Relaxed surfaces of HgGeAg2S2Te2 (Fmm2)

Miller indices refer to the conventional cell with roughly a = 8.2 Å, b = 8.4 Å, c = 12.5 Å. A slab's termination, or an adsorbate's site, needn't be the most stable one. Unless it was free, the lattice is the bulk crystal's, which may come from another functional.

A (001) slab (6 Ag, 3 Ge, 3 Hg, 6 S and 6 Te atoms), relaxed in r2SCAN+rVV10 with the first 12 atoms held:
24
Lattice="6.0421 0 0 -0.2912 6.0351 0 0 0 32.229" pbc="T T F"
S 1.28 1.343 11.953
S 4.471 4.692 11.953
Ag 3.021 0 13.143
Ag -0.146 3.018 13.143
Te 4.319 1.642 14.98
Te 1.432 4.393 14.98
Hg 0 0 16.378
Ge 2.875 3.018 16.625
S 1.596 1.675 17.896
S 4.155 4.36 17.896
Ag 3.021 0 19.086
Ag -0.146 3.018 19.086
Ag 3.021 0 8.495
Te 4.909 1.627 9.004
Te 0.842 4.408 9.004
Hg 2.875 3.018 10.41
Ge 0 0 10.701
Te 4.584 1.387 20.909
Te 1.167 4.648 20.909
Hg 2.875 3.018 22.427
Ge 0 0 22.576
S 1.143 1.419 23.888
S 4.608 4.616 23.888
Ag 3.021 0 24.068

A (113) slab (8 Ag, 4 Ge, 4 Hg, 8 S and 8 Te atoms), relaxed in r2SCAN+rVV10 with the first 13 atoms held:
32
Lattice="6.0421 0 0 -2.5843 10.8291 0 0 0 27.014" pbc="T T F"
Ge 0 9.815 11.132
S 1.305 0.806 11.458
Ag 2.73 2.859 11.534
Te 1.152 5.017 12.314
Hg 2.875 7.157 12.582
S 1.28 9.39 12.932
Ag 5.605 0.337 13.19
Te 4.307 2.717 13.824
Ge -0.291 4.77 14.444
S -1.571 6.59 14.77
Ag -0.146 8.643 14.846
Te -1.723 10.801 15.626
Hg 2.584 2.112 15.894
Te 1.024 2.346 7.185
S 1.493 6.06 7.781
Ge 2.249 4.143 8.434
Te 1.114 10.336 8.838
Ag 2.429 7.985 8.954
Hg -0.072 0.966 9.27
S 4.023 3.845 9.609
Ag 0.084 5.494 9.793
Te -1.43 7.743 10.508
S 1.102 4.432 16.174
Ag 3.138 6.06 16.918
Te 1.476 8.44 17.114
Ge 2.771 10.639 17.722
Ag -0.687 4.261 17.845
S 4.265 1.776 18.018
Hg -0.736 7.852 18.693
Ag 2.332 0.758 18.935
Te 3.924 5.713 19.541
S -2.075 10.21 19.53
